Relaxed structures from a DFT study of an adlayer of C6H6 on Al-terminated Al3Ti(110)

They can include metastable forms and reference structures, such as a clean host or a free molecule. Learned potentials proposed many of the starting structures, and made any amorphous part.

A slab (Al66C24H24Ti18), relaxed in rev-vdW-DF2 with the first 48 atoms held:
132
Lattice="10.842 0 0 -2.7105 12.9145 0 0 0 27.5" pbc="T T F"
Al 1.355 2.152 6
Al 4.066 2.152 6
Al 6.776 2.152 6
Al 9.487 2.152 6
Al -1.355 6.457 6
Al 1.355 6.457 6
Al 4.066 6.457 6
Al 6.776 6.457 6
Al -1.355 10.762 6
Al 1.355 10.762 6
Al 4.066 10.762 6
Al 6.776 10.762 6
Al 0 0 7.355
Ti 2.711 0 7.355
Al 5.421 0 7.355
Ti 8.132 0 7.355
Ti 0 4.305 7.355
Al 2.71 4.305 7.355
Ti 5.421 4.305 7.355
Al 8.132 4.305 7.355
Al 0 8.61 7.355
Ti 2.711 8.61 7.355
Al 5.421 8.61 7.355
Ti 8.131 8.61 7.355
Al 1.355 2.152 8.71
Al 4.066 2.152 8.71
Al 6.776 2.152 8.71
Al 9.487 2.152 8.71
Al -1.355 6.457 8.71
Al 1.355 6.457 8.71
Al 4.066 6.457 8.71
Al 6.776 6.457 8.71
Al -1.355 10.762 8.71
Al 1.355 10.762 8.71
Al 4.066 10.762 8.71
Al 6.776 10.762 8.71
Ti 0 0 10.066
Al 2.711 0 10.066
Ti 5.421 0 10.066
Al 8.132 0 10.066
Al 0 4.305 10.066
Ti 2.71 4.305 10.066
Al 5.421 4.305 10.066
Ti 8.132 4.305 10.066
Ti 0 8.61 10.066
Al 2.711 8.61 10.066
Ti 5.421 8.61 10.066
Al 8.131 8.61 10.066
Al 4.054 2.131 11.409
Al 6.774 2.149 11.39
Al 9.491 2.152 11.401
Al 1.35 6.46 11.397
Al 4.061 6.455 11.409
Al 6.767 6.462 11.403
Al 9.478 6.469 11.395
Al -1.353 10.769 11.408
Al 1.352 10.759 11.407
Al 4.063 10.764 11.396
Al 6.784 10.771 11.397
Al 1.365 2.147 11.512
Ti -0.05 4.341 12.744
Ti 5.406 4.299 12.767
Ti 2.709 8.591 12.788
Ti 8.125 8.623 12.773
Ti 5.434 12.91 12.771
Ti 2.74 0.006 12.872
Al 2.685 4.268 12.918
Al 8.095 4.323 12.94
Al 2.75 12.882 12.882
Al 0.014 0.057 13.032
Al -0.006 8.592 12.959
Al 5.42 8.607 12.972
Al 4.192 2.184 14.041
Al 6.806 2.153 14.043
Al 6.756 6.457 14.05
Al 9.453 6.454 14.032
Al 4.067 10.75 14.034
Al 9.402 2.191 14.052
Al 1.331 6.427 14.063
Al 4.056 6.442 14.068
Al -1.361 10.734 14.059
Al 1.379 10.718 14.059
Al 6.779 10.758 14.062
Al 1.136 2.397 14.288
H 2.55 0.203 14.946
C 3.19 1.049 15.397
C 2.183 2.057 15.994
H 2.644 3.063 16.141
H 2.323 12.894 16.129
C 4.047 0.366 16.413
H 6.089 4.992 16.832
H 5.213 9.2 16.831
H 5.657 11.659 16.815
H -0.202 6.742 16.918
C 6.216 9.577 17.045
C 6.469 10.954 17.009
H 1.159 4.669 17.065
C 6.764 4.219 17.209
H 8.498 5.507 17.207
C 0.857 6.806 17.18
C 7.763 11.433 17.238
H 7.973 12.503 17.191
C 1.615 1.611 17.289
H 5.219 2.703 17.309
C 1.62 5.637 17.27
C 7.25 8.685 17.332
H 0.853 8.964 17.34
C 8.115 4.503 17.41
H 7.051 7.612 17.365
C 1.444 8.05 17.428
C 6.276 2.934 17.46
C -2.042 10.537 17.511
C 2.971 5.711 17.616
C 8.539 9.165 17.571
C 3.579 0.207 17.678
H 0.683 2.06 17.651
H 3.565 4.798 17.698
H -1.033 10.918 17.685
C 2.793 8.122 17.774
H -1.497 8.467 17.804
C 7.141 1.934 17.909
C 8.979 3.504 17.862
C 3.556 6.955 17.868
H 10.033 3.735 18.032
H 3.249 9.093 17.976
C 2.279 0.72 18.069
H 6.755 0.931 18.103
C 8.494 2.218 18.109
H 4.609 7.013 18.152
H 1.476 12.609 18.43
H 9.169 1.436 18.464
H 1.867 0.424 19.037

A slab (Al66C24H24Ti18), relaxed in rev-vdW-DF2 with the first 48 atoms held:
132
Lattice="10.842 0 0 -2.7105 12.9145 0 0 0 27.5" pbc="T T F"
Al 1.355 2.152 6
Al 4.066 2.152 6
Al 6.776 2.152 6
Al 9.487 2.152 6
Al -1.355 6.457 6
Al 1.355 6.457 6
Al 4.066 6.457 6
Al 6.776 6.457 6
Al -1.355 10.762 6
Al 1.355 10.762 6
Al 4.066 10.762 6
Al 6.776 10.762 6
Al 0 0 7.355
Ti 2.711 0 7.355
Al 5.421 0 7.355
Ti 8.132 0 7.355
Ti 0 4.305 7.355
Al 2.71 4.305 7.355
Ti 5.421 4.305 7.355
Al 8.132 4.305 7.355
Al 0 8.61 7.355
Ti 2.711 8.61 7.355
Al 5.421 8.61 7.355
Ti 8.131 8.61 7.355
Al 1.355 2.152 8.71
Al 4.066 2.152 8.71
Al 6.776 2.152 8.71
Al 9.487 2.152 8.71
Al -1.355 6.457 8.71
Al 1.355 6.457 8.71
Al 4.066 6.457 8.71
Al 6.776 6.457 8.71
Al -1.355 10.762 8.71
Al 1.355 10.762 8.71
Al 4.066 10.762 8.71
Al 6.776 10.762 8.71
Ti 0 0 10.066
Al 2.711 0 10.066
Ti 5.421 0 10.066
Al 8.132 0 10.066
Al 0 4.305 10.066
Ti 2.71 4.305 10.066
Al 5.421 4.305 10.066
Ti 8.132 4.305 10.066
Ti 0 8.61 10.066
Al 2.711 8.61 10.066
Ti 5.421 8.61 10.066
Al 8.131 8.61 10.066
Al 1.364 2.14 11.394
Al 4.075 2.148 11.403
Al 6.781 2.155 11.41
Al 9.492 2.15 11.397
Al 1.351 6.458 11.401
Al 4.069 6.461 11.39
Al 6.789 6.479 11.41
Al -1.357 10.756 11.408
Al 1.348 10.753 11.397
Al 4.069 10.76 11.395
Al 6.78 10.765 11.407
Al 9.478 6.462 11.512
Ti 0.051 4.269 12.744
Ti 8.134 0.018 12.788
Ti 5.438 4.311 12.768
Ti 2.699 8.614 12.771
Ti 0.008 12.901 12.773
Al 2.748 4.287 12.941
Al 8.158 4.342 12.919
Al 5.383 8.642 12.882
Ti 8.104 8.604 12.87
Al 0.007 0.017 12.959
Al 5.423 0.003 12.972
Al -0.012 8.552 13.032
Al 1.39 2.155 14.03
Al 4.088 2.152 14.05
Al 6.653 6.427 14.043
Al 4.039 6.458 14.042
Al 4.067 10.774 14.033
Al 6.788 2.167 14.068
Al 9.512 2.182 14.063
Al 1.442 6.419 14.052
Al -1.347 10.79 14.058
Al 1.354 10.766 14.062
Al 6.755 10.806 14.06
Al -1.135 6.213 14.288
H 8.299 8.407 14.94
C 7.656 7.563 15.396
C 8.665 6.559 15.997
H 5.816 8.638 16.129
H 8.205 5.555 16.152
C 6.806 8.257 16.411
H 2.504 9.876 16.81
H 2.961 12.333 16.827
H 0.23 1.875 16.91
H 4.812 3.63 16.853
C 1.696 10.585 17.006
C 1.957 11.962 17.042
H 2.388 3.124 17.137
H 9.7 3.942 17.053
C 10.015 1.807 17.179
C 4.126 4.405 17.205
H 0.184 9.045 17.188
C 0.399 10.114 17.237
C 9.246 2.973 17.269
C 9.24 7.016 17.285
C 0.928 12.858 17.332
C 9.437 0.562 17.438
H 3.843 1.016 17.365
C 2.768 4.126 17.357
H 5.671 5.917 17.36
H 7.322 12.565 17.352
C 4.609 5.688 17.475
C -0.631 11.015 17.513
C 7.899 2.893 17.625
H -0.672 6.568 17.649
C -0.363 12.386 17.573
H 7.301 3.804 17.707
C 7.282 8.43 17.67
H -1.642 10.64 17.689
H 1.546 0.173 17.809
C 8.091 0.485 17.795
C 1.891 5.128 17.775
C 7.322 1.648 17.889
H 0.831 4.901 17.902
C 3.731 6.691 17.892
C 2.371 6.412 18.041
H 4.931 12.427 18.005
H 4.114 7.693 18.1
C 8.584 7.919 18.058
H 6.272 1.586 18.183
H 1.686 7.197 18.371
H 6.679 8.951 18.42
H 9.001 8.223 19.021

A slab (Al66C24H24Ti18), relaxed in rev-vdW-DF2 with the first 48 atoms held:
132
Lattice="10.842 0 0 -2.7105 12.9145 0 0 0 27.5" pbc="T T F"
Al 1.355 2.152 6
Al 4.066 2.152 6
Al 6.776 2.152 6
Al 9.487 2.152 6
Al -1.355 6.457 6
Al 1.355 6.457 6
Al 4.066 6.457 6
Al 6.776 6.457 6
Al -1.355 10.762 6
Al 1.355 10.762 6
Al 4.066 10.762 6
Al 6.776 10.762 6
Al 0 0 7.355
Ti 2.711 0 7.355
Al 5.421 0 7.355
Ti 8.132 0 7.355
Ti 0 4.305 7.355
Al 2.71 4.305 7.355
Ti 5.421 4.305 7.355
Al 8.132 4.305 7.355
Al 0 8.61 7.355
Ti 2.711 8.61 7.355
Al 5.421 8.61 7.355
Ti 8.131 8.61 7.355
Al 1.355 2.152 8.71
Al 4.066 2.152 8.71
Al 6.776 2.152 8.71
Al 9.487 2.152 8.71
Al -1.355 6.457 8.71
Al 1.355 6.457 8.71
Al 4.066 6.457 8.71
Al 6.776 6.457 8.71
Al -1.355 10.762 8.71
Al 1.355 10.762 8.71
Al 4.066 10.762 8.71
Al 6.776 10.762 8.71
Ti 0 0 10.066
Al 2.711 0 10.066
Ti 5.421 0 10.066
Al 8.132 0 10.066
Al 0 4.305 10.066
Ti 2.71 4.305 10.066
Al 5.421 4.305 10.066
Ti 8.132 4.305 10.066
Ti 0 8.61 10.066
Al 2.711 8.61 10.066
Ti 5.421 8.61 10.066
Al 8.131 8.61 10.066
Al 1.364 2.141 11.393
Al 4.075 2.148 11.403
Al 6.781 2.155 11.41
Al 9.492 2.15 11.397
Al 1.351 6.458 11.4
Al 4.068 6.461 11.389
Al 6.788 6.479 11.409
Al -1.358 10.756 11.408
Al 1.347 10.753 11.398
Al 4.068 10.761 11.395
Al 6.779 10.765 11.407
Al 9.478 6.463 11.512
Ti 0.051 4.27 12.745
Ti 8.133 0.018 12.788
Ti 5.437 4.312 12.768
Ti 2.698 8.615 12.772
Ti 0.007 12.902 12.773
Al 2.747 4.288 12.941
Al 8.158 4.344 12.921
Al 5.382 8.643 12.88
Ti 8.103 8.605 12.869
Al 0.006 0.018 12.959
Al 5.422 0.004 12.972
Al -0.013 8.553 13.031
Al 1.39 2.156 14.029
Al 6.653 6.426 14.043
Al 4.039 6.459 14.042
Al 4.065 10.775 14.033
Al 4.087 2.153 14.05
Al 6.787 2.168 14.068
Al 9.511 2.184 14.063
Al 1.441 6.42 14.051
Al -1.349 10.792 14.058
Al 1.352 10.768 14.062
Al 6.754 10.807 14.059
Al -1.136 6.216 14.29
H 8.3 8.412 14.93
C 7.655 7.572 15.389
C 8.666 6.577 15.999
H 5.811 8.644 16.115
H 8.212 5.573 16.169
C 6.804 8.275 16.397
H 2.5 9.918 16.822
H 2.983 12.369 16.817
H 0.25 1.925 16.901
H 4.83 3.651 16.868
C 1.701 10.636 17.023
C 1.978 12.01 17.047
H 2.4 3.162 17.119
H 9.693 3.969 17.096
C 10.037 1.836 17.171
C 4.145 4.432 17.209
H 0.174 9.114 17.231
C 3.674 0.005 17.345
C 9.253 2.989 17.291
C 2.783 4.161 17.342
C 9.245 7.054 17.278
C 0.403 10.181 17.272
H 7.373 12.591 17.289
C 9.476 0.577 17.402
H 3.891 1.075 17.371
H 5.697 5.934 17.381
C 4.633 5.712 17.483
H -0.666 6.61 17.647
C 7.287 8.471 17.65
C -0.614 11.096 17.557
C -0.33 12.463 17.607
C 7.909 2.883 17.651
C 1.906 5.171 17.745
H -1.627 10.732 17.747
C 8.133 0.474 17.763
H 7.299 3.784 17.757
H 1.591 0.261 17.851
C 7.35 1.625 17.889
H 0.842 4.951 17.859
C 3.755 6.722 17.884
C 2.391 6.452 18.015
C 8.592 7.97 18.039
H 4.987 12.405 17.95
H 4.141 7.722 18.095
H 6.302 1.542 18.187
H 1.706 7.242 18.332
H 6.687 9.001 18.395
H 9.013 8.287 18.997

A slab (Al66C24H24Ti18), relaxed in rev-vdW-DF2 with the first 48 atoms held:
132
Lattice="10.842 0 0 -2.7105 12.9145 0 0 0 27.5" pbc="T T F"
Al 1.355 2.152 6
Al 4.066 2.152 6
Al 6.776 2.152 6
Al 9.487 2.152 6
Al -1.355 6.457 6
Al 1.355 6.457 6
Al 4.066 6.457 6
Al 6.776 6.457 6
Al -1.355 10.762 6
Al 1.355 10.762 6
Al 4.066 10.762 6
Al 6.776 10.762 6
Al 0 0 7.355
Ti 2.711 0 7.355
Al 5.421 0 7.355
Ti 8.132 0 7.355
Ti 0 4.305 7.355
Al 2.71 4.305 7.355
Ti 5.421 4.305 7.355
Al 8.132 4.305 7.355
Al 0 8.61 7.355
Ti 2.711 8.61 7.355
Al 5.421 8.61 7.355
Ti 8.131 8.61 7.355
Al 1.355 2.152 8.71
Al 4.066 2.152 8.71
Al 6.776 2.152 8.71
Al 9.487 2.152 8.71
Al -1.355 6.457 8.71
Al 1.355 6.457 8.71
Al 4.066 6.457 8.71
Al 6.776 6.457 8.71
Al -1.355 10.762 8.71
Al 1.355 10.762 8.71
Al 4.066 10.762 8.71
Al 6.776 10.762 8.71
Ti 0 0 10.066
Al 2.711 0 10.066
Ti 5.421 0 10.066
Al 8.132 0 10.066
Al 0 4.305 10.066
Ti 2.71 4.305 10.066
Al 5.421 4.305 10.066
Ti 8.132 4.305 10.066
Ti 0 8.61 10.066
Al 2.711 8.61 10.066
Ti 5.421 8.61 10.066
Al 8.131 8.61 10.066
Al 1.365 2.14 11.393
Al 4.076 2.148 11.403
Al 6.782 2.155 11.411
Al 9.492 2.15 11.397
Al 1.353 6.458 11.4
Al 4.07 6.461 11.39
Al 6.79 6.479 11.412
Al -1.357 10.756 11.409
Al 1.348 10.753 11.398
Al 4.069 10.76 11.395
Al 6.78 10.765 11.407
Al 9.479 6.463 11.51
Ti 0.054 4.268 12.743
Ti 8.136 0.018 12.788
Ti 5.44 4.311 12.768
Ti 2.701 8.614 12.772
Ti 0.01 12.902 12.773
Al 2.751 4.288 12.941
Al 8.16 4.343 12.919
Al 5.386 8.641 12.884
Ti 8.107 8.606 12.868
Al 0.008 0.018 12.96
Al 5.425 0.003 12.973
Al -0.01 8.553 13.029
Al 1.393 2.156 14.028
Al 1.445 6.42 14.05
Al 6.657 6.427 14.049
Al 4.042 6.458 14.043
Al 4.068 10.775 14.033
Al 4.09 2.152 14.051
Al 6.79 2.167 14.069
Al 9.514 2.183 14.064
Al -1.345 10.791 14.058
Al 1.356 10.767 14.063
Al 6.757 10.806 14.061
Al -1.131 6.213 14.282
H 8.302 8.407 14.932
C 7.666 7.562 15.397
C 8.686 6.57 15.995
H 5.83 8.635 16.148
H 8.231 5.568 16.177
C 6.827 8.264 16.417
H 2.589 9.937 16.845
H 0.291 1.915 16.89
H 4.839 3.605 16.86
H 3.026 12.397 16.86
C 1.776 10.639 17.042
H 9.765 3.982 17.061
C 2.026 12.017 17.076
C 10.082 1.847 17.182
H 2.425 3.098 17.23
C 4.163 4.381 17.229
H 0.277 9.085 17.224
C 9.315 3.013 17.287
H 5.711 5.895 17.325
C 9.286 7.051 17.263
C 0.483 10.156 17.273
H 3.896 1.065 17.399
C 2.811 4.101 17.428
H 7.393 12.604 17.352
C 0.989 12.905 17.366
C 9.51 0.601 17.453
C 4.654 5.667 17.475
H -0.612 6.616 17.611
C -0.554 11.05 17.551
C -0.298 12.422 17.609
C 7.976 2.932 17.673
C 7.326 8.457 17.664
H -1.562 10.666 17.726
H 1.603 0.201 17.844
C 8.171 0.524 17.838
H 7.379 3.843 17.767
C 7.405 1.687 17.95
C 1.947 5.105 17.872
C 3.789 6.671 17.916
H 0.893 4.878 18.042
C 8.64 7.963 18.034
C 2.435 6.391 18.114
H 4.178 7.674 18.105
H 5.016 12.466 18.056
H 6.361 1.625 18.264
H 6.735 8.985 18.418
H 1.761 7.177 18.463
H 9.075 8.286 18.983

A slab (Al66C30H30Ti18), relaxed in rev-vdW-DF2 with the first 48 atoms held:
144
Lattice="10.842 0 0 -2.7105 12.9145 0 0 0 27.5" pbc="T T F"
Al 1.355 2.152 6
Al 4.066 2.152 6
Al 6.776 2.152 6
Al 9.487 2.152 6
Al -1.355 6.457 6
Al 1.355 6.457 6
Al 4.066 6.457 6
Al 6.776 6.457 6
Al -1.355 10.762 6
Al 1.355 10.762 6
Al 4.066 10.762 6
Al 6.776 10.762 6
Al 0 0 7.355
Ti 2.711 0 7.355
Al 5.421 0 7.355
Ti 8.132 0 7.355
Ti 0 4.305 7.355
Al 2.71 4.305 7.355
Ti 5.421 4.305 7.355
Al 8.132 4.305 7.355
Al 0 8.61 7.355
Ti 2.711 8.61 7.355
Al 5.421 8.61 7.355
Ti 8.131 8.61 7.355
Al 1.355 2.152 8.71
Al 4.066 2.152 8.71
Al 6.776 2.152 8.71
Al 9.487 2.152 8.71
Al -1.355 6.457 8.71
Al 1.355 6.457 8.71
Al 4.066 6.457 8.71
Al 6.776 6.457 8.71
Al -1.355 10.762 8.71
Al 1.355 10.762 8.71
Al 4.066 10.762 8.71
Al 6.776 10.762 8.71
Ti 0 0 10.066
Al 2.711 0 10.066
Ti 5.421 0 10.066
Al 8.132 0 10.066
Al 0 4.305 10.066
Ti 2.71 4.305 10.066
Al 5.421 4.305 10.066
Ti 8.132 4.305 10.066
Ti 0 8.61 10.066
Al 2.711 8.61 10.066
Ti 5.421 8.61 10.066
Al 8.131 8.61 10.066
Al 1.355 2.143 11.379
Al 9.489 2.142 11.386
Al -1.342 6.45 11.394
Al 1.373 6.447 11.386
Al 4.085 6.452 11.383
Al 6.793 6.452 11.401
Al -1.343 10.785 11.363
Al 4.07 10.786 11.422
Al 6.765 2.142 11.46
Al 4.075 2.15 11.469
Al 1.352 10.77 11.47
Al 6.774 10.763 11.459
Ti 5.438 4.351 12.738
Ti 2.769 8.579 12.734
Ti 8.199 8.581 12.738
Ti 8.129 0.009 12.789
Ti 0.012 4.315 12.769
Al 5.399 0.008 12.927
Al 2.729 4.311 12.925
Al 0.056 8.604 12.89
Al 5.481 8.632 12.897
Ti -0.036 12.874 12.881
Al 8.082 12.898 12.896
Al 8.141 4.316 12.989
Al 1.3 2.186 14.013
Al 9.521 2.16 14.025
Al 1.413 6.487 14.033
Al 4.102 6.47 14.03
Al -1.361 10.702 13.968
Al -1.312 6.474 14.082
Al 6.822 6.494 14.073
Al 4.079 10.67 14.098
Al 3.954 2.174 14.214
Al 6.87 2.162 14.213
Al 1.518 10.503 14.227
Al 6.93 10.577 14.225
H 0.292 12.764 14.88
C -0.432 11.962 15.309
H 5.301 12.541 15.325
C 4.913 11.544 15.722
H 4.88 3.817 15.764
H -0.02 9.857 15.942
C 0.458 10.869 15.94
H 0.482 0.227 15.97
C 4.72 2.732 16.001
H 5.956 0.942 16.089
C 6.094 2.047 16.078
C 6.141 10.69 16.075
H 5.861 9.618 16.215
C -1.282 12.691 16.288
H -0.188 5.325 16.717
H 4.66 7.728 16.847
H 3.002 12.017 16.83
H 8.314 4.474 16.907
C 4.08 11.865 16.918
H 3.831 5.375 17.025
C -1.003 6.012 16.96
C 8.532 5.528 17.087
H 0.297 7.734 17.134
C -0.73 7.365 17.206
C 6.836 2.397 17.317
H 2.889 2.664 17.318
C 3.984 2.659 17.298
C 0.894 11.144 17.316
C 6.825 11.17 17.302
H 7.926 2.277 17.36
C 7.5 6.391 17.465
H 7.877 10.932 17.47
H 6.489 5.998 17.596
C 3.899 7.466 17.589
C 9.078 8.226 17.577
C -0.872 12.799 17.579
C 3.427 6.154 17.677
C 7.774 7.74 17.711
H -1.545 9.276 17.785
H 1.644 10.484 17.761
H 6.973 8.415 18.022
C 4.693 12.029 18.116
C 0.305 12.117 18.064
H 1.232 0.452 18.291
C 6.124 11.842 18.252
C 6.145 2.723 18.439
C 3.407 8.449 18.449
H 3.789 9.471 18.379
C 4.693 2.68 18.453
C 2.45 5.827 18.619
H 2.088 4.799 18.69
H 4.108 12.312 18.996
H 0.642 12.304 19.085
H 6.618 12.17 19.171
H 4.179 2.684 19.418
H 6.675 2.938 19.371
C 2.429 8.119 19.391
C 1.948 6.811 19.473
H 2.039 8.886 20.064
H 1.178 6.557 20.204

A slab (Al66C36H36Ti18), relaxed in rev-vdW-DF2 with the first 48 atoms held:
156
Lattice="10.842 0 0 -2.7105 12.9145 0 0 0 27.5" pbc="T T F"
Al 1.355 2.152 6
Al 4.066 2.152 6
Al 6.776 2.152 6
Al 9.487 2.152 6
Al -1.355 6.457 6
Al 1.355 6.457 6
Al 4.066 6.457 6
Al 6.776 6.457 6
Al -1.355 10.762 6
Al 1.355 10.762 6
Al 4.066 10.762 6
Al 6.776 10.762 6
Al 0 0 7.355
Ti 2.711 0 7.355
Al 5.421 0 7.355
Ti 8.132 0 7.355
Ti 0 4.305 7.355
Al 2.71 4.305 7.355
Ti 5.421 4.305 7.355
Al 8.132 4.305 7.355
Al 0 8.61 7.355
Ti 2.711 8.61 7.355
Al 5.421 8.61 7.355
Ti 8.131 8.61 7.355
Al 1.355 2.152 8.71
Al 4.066 2.152 8.71
Al 6.776 2.152 8.71
Al 9.487 2.152 8.71
Al -1.355 6.457 8.71
Al 1.355 6.457 8.71
Al 4.066 6.457 8.71
Al 6.776 6.457 8.71
Al -1.355 10.762 8.71
Al 1.355 10.762 8.71
Al 4.066 10.762 8.71
Al 6.776 10.762 8.71
Ti 0 0 10.066
Al 2.711 0 10.066
Ti 5.421 0 10.066
Al 8.132 0 10.066
Al 0 4.305 10.066
Ti 2.71 4.305 10.066
Al 5.421 4.305 10.066
Ti 8.132 4.305 10.066
Ti 0 8.61 10.066
Al 2.711 8.61 10.066
Ti 5.421 8.61 10.066
Al 8.131 8.61 10.066
Al 1.366 2.132 11.402
Al 4.083 2.137 11.393
Al 6.787 2.132 11.403
Al 9.504 2.137 11.394
Al 1.38 6.483 11.385
Al 6.802 6.484 11.385
Al -1.353 10.77 11.383
Al 4.068 10.77 11.383
Al -1.341 6.468 11.469
Al 4.08 6.468 11.467
Al 1.337 10.754 11.472
Al 6.758 10.754 11.473
Ti 0.078 4.275 12.726
Ti 5.5 4.275 12.725
Ti -0.028 12.91 12.841
Ti 5.392 12.91 12.84
Al 5.373 0.021 12.875
Al 10.794 0.021 12.875
Al 2.784 4.326 12.866
Al 8.205 4.326 12.867
Al 0.029 8.606 12.92
Ti 2.751 8.59 12.859
Al 5.45 8.606 12.921
Ti 8.172 8.591 12.859
Al 4.103 2.236 14.045
Al 9.524 2.236 14.047
Al 1.418 6.37 14.007
Al 6.84 6.37 14.007
Al -1.365 10.762 13.993
Al 4.056 10.763 13.992
Al 1.367 2.208 14.067
Al 6.789 2.208 14.07
Al -1.132 6.192 14.218
Al 4.289 6.193 14.214
Al 1.473 10.653 14.227
Al 6.893 10.654 14.23
H 0.232 12.897 14.806
H 5.653 12.898 14.803
H 2.962 8.33 14.962
H 8.384 8.328 14.96
C -0.467 12.091 15.265
C 4.952 12.094 15.264
C 2.376 7.443 15.437
C 7.797 7.442 15.437
H 0.345 0.196 15.961
H 5.763 0.198 15.959
C 3.442 6.49 16.005
C 8.862 6.491 16.009
C 0.539 11.164 15.974
C 5.957 11.169 15.976
H 3.044 5.465 16.177
H 8.466 5.466 16.184
C -1.326 12.872 16.205
C 4.094 12.881 16.2
H 0.496 8.325 16.285
H 5.915 8.327 16.281
H 0.089 10.197 16.278
H 5.509 10.203 16.284
C 1.535 8.069 16.494
C 6.956 8.073 16.491
H 2.926 2.992 17.033
H 8.44 2.976 17.137
C 1.152 11.787 17.16
C 6.572 11.799 17.158
C -1.364 6.972 17.259
C 4.058 6.965 17.257
C 1.923 0.334 17.397
C 7.346 0.352 17.387
H 0.924 4.426 17.392
H 6.422 4.412 17.383
H -0.433 6.513 17.605
H 4.989 6.505 17.599
H 2.062 11.348 17.581
H 7.48 11.361 17.582
C 2.079 8.307 17.713
C 7.5 8.318 17.708
C 0.54 12.829 17.791
C 5.963 12.848 17.781
C 2.797 3.522 17.981
C 3.427 7.885 18.034
C 8.848 7.896 18.031
H 1.338 0.937 18.098
H 6.762 0.958 18.086
C 8.27 3.524 18.069
C 1.673 4.326 18.183
C 7.138 4.33 18.206
H 1.476 8.78 18.494
H 6.897 8.795 18.488
H 3.695 0.351 18.688
H 9.12 0.374 18.675
H 4.639 2.772 18.824
H 10.073 2.792 19.006
C 3.754 3.391 18.987
H -1.546 8.225 18.972
H 3.875 8.208 18.977
C 9.182 3.414 19.118
C 1.513 5.007 19.39
C 6.926 5.035 19.391
H 0.637 5.639 19.547
H 6.044 5.67 19.498
C 3.587 4.061 20.201
C 8.964 4.111 20.308
C 2.467 4.871 20.4
C 7.837 4.923 20.443
H 4.338 3.959 20.986
H 9.681 4.026 21.128
H 2.34 5.403 21.345
H 7.67 5.476 21.37

A slab (Al66C36H36Ti18), relaxed in rev-vdW-DF2 with the first 48 atoms held:
156
Lattice="10.842 0 0 -2.7105 12.9145 0 0 0 27.5" pbc="T T F"
Al 1.355 2.152 6
Al 4.066 2.152 6
Al 6.776 2.152 6
Al 9.487 2.152 6
Al -1.355 6.457 6
Al 1.355 6.457 6
Al 4.066 6.457 6
Al 6.776 6.457 6
Al -1.355 10.762 6
Al 1.355 10.762 6
Al 4.066 10.762 6
Al 6.776 10.762 6
Al 0 0 7.355
Ti 2.711 0 7.355
Al 5.421 0 7.355
Ti 8.132 0 7.355
Ti 0 4.305 7.355
Al 2.71 4.305 7.355
Ti 5.421 4.305 7.355
Al 8.132 4.305 7.355
Al 0 8.61 7.355
Ti 2.711 8.61 7.355
Al 5.421 8.61 7.355
Ti 8.131 8.61 7.355
Al 1.355 2.152 8.71
Al 4.066 2.152 8.71
Al 6.776 2.152 8.71
Al 9.487 2.152 8.71
Al -1.355 6.457 8.71
Al 1.355 6.457 8.71
Al 4.066 6.457 8.71
Al 6.776 6.457 8.71
Al -1.355 10.762 8.71
Al 1.355 10.762 8.71
Al 4.066 10.762 8.71
Al 6.776 10.762 8.71
Ti 0 0 10.066
Al 2.711 0 10.066
Ti 5.421 0 10.066
Al 8.132 0 10.066
Al 0 4.305 10.066
Ti 2.71 4.305 10.066
Al 5.421 4.305 10.066
Ti 8.132 4.305 10.066
Ti 0 8.61 10.066
Al 2.711 8.61 10.066
Ti 5.421 8.61 10.066
Al 8.131 8.61 10.066
Al 4.051 2.132 11.401
Al 9.472 2.132 11.401
Al 1.333 6.48 11.429
Al 4.042 6.477 11.402
Al 6.754 6.48 11.43
Al 9.463 6.477 11.402
Al -1.331 10.744 11.443
Al 4.09 10.744 11.443
Al 1.379 10.757 11.409
Al 6.8 10.757 11.409
Al 1.359 2.154 11.569
Al 6.78 2.154 11.569
Ti -0.043 4.33 12.686
Ti 5.378 4.33 12.686
Ti 2.693 8.597 12.711
Ti 8.114 8.597 12.712
Al 2.712 4.372 12.783
Al 8.133 4.372 12.783
Ti 0.05 12.894 12.755
Ti 5.471 12.894 12.755
Al -0.024 8.597 12.937
Al 5.397 8.597 12.937
Al -2.696 12.851 12.863
Al 2.725 12.852 12.863
Al 4.126 2.284 14.011
Al 9.548 2.283 14.011
Al 1.319 10.652 14.142
Al 6.74 10.652 14.143
Al 1.266 6.247 14.242
Al 6.686 6.246 14.243
Al -1.361 6.537 14.161
Al 4.06 6.537 14.161
Al -1.311 10.947 14.228
Al 4.109 10.948 14.228
Al 1.089 3.345 14.771
Al 6.51 3.342 14.77
H 2.487 0.66 15.273
H 7.91 0.659 15.272
C 3.143 1.525 15.603
C 8.565 1.524 15.603
H 3.774 5.266 16.145
H 9.195 5.265 16.145
C 3.513 6.354 16.094
C 8.934 6.354 16.094
C 1.977 6.466 16.121
C 7.399 6.466 16.121
H -1.707 9.434 16.073
H 3.713 9.434 16.073
C -1.97 10.523 16.086
C 3.451 10.523 16.085
C 1.915 10.612 16.063
C 7.337 10.611 16.064
C 2.254 2.634 16.214
C 7.675 2.632 16.214
H 1.75 7.56 16.208
H 7.171 7.56 16.209
H 1.652 11.688 16.21
H 7.073 11.688 16.211
H 5.104 0.654 16.335
H 10.527 0.654 16.335
H 2.898 3.53 16.393
H 8.319 3.528 16.392
C 4.114 1.017 16.63
C 9.536 1.016 16.63
H 0.396 9.375 17.204
H 5.817 9.375 17.204
C 1.354 9.896 17.247
C 6.775 9.896 17.248
C -1.36 6.993 17.332
C 4.061 6.994 17.332
H -0.417 7.542 17.329
H 5.004 7.542 17.328
H 0.527 5.261 17.397
H 5.949 5.259 17.397
C 1.475 5.806 17.37
C 6.897 5.805 17.371
C -1.485 11.099 17.38
C 3.936 11.1 17.379
H -0.557 11.671 17.446
H 4.864 11.672 17.445
C 1.706 2.239 17.552
C 7.127 2.237 17.551
C 3.752 0.984 17.937
C 9.174 0.983 17.937
H 6.178 2.649 17.904
H 0.757 2.652 17.904
C 2.442 1.438 18.357
C 7.864 1.436 18.356
C 2.011 10.027 18.428
C 7.432 10.026 18.429
C 2.19 5.982 18.512
C 7.612 5.98 18.512
C 3.398 6.786 18.496
C 8.819 6.784 18.497
C -2.202 10.825 18.502
C 3.219 10.827 18.501
H 4.449 0.586 18.68
H 9.871 0.586 18.679
H 1.612 9.568 19.337
H 7.032 9.567 19.337
H 2.083 1.177 19.356
H 7.505 1.175 19.355
H 3.786 7.192 19.434
H 9.207 7.19 19.435
H 1.838 5.558 19.456
H 7.26 5.554 19.456
H -1.853 11.18 19.476
H 3.568 11.182 19.475
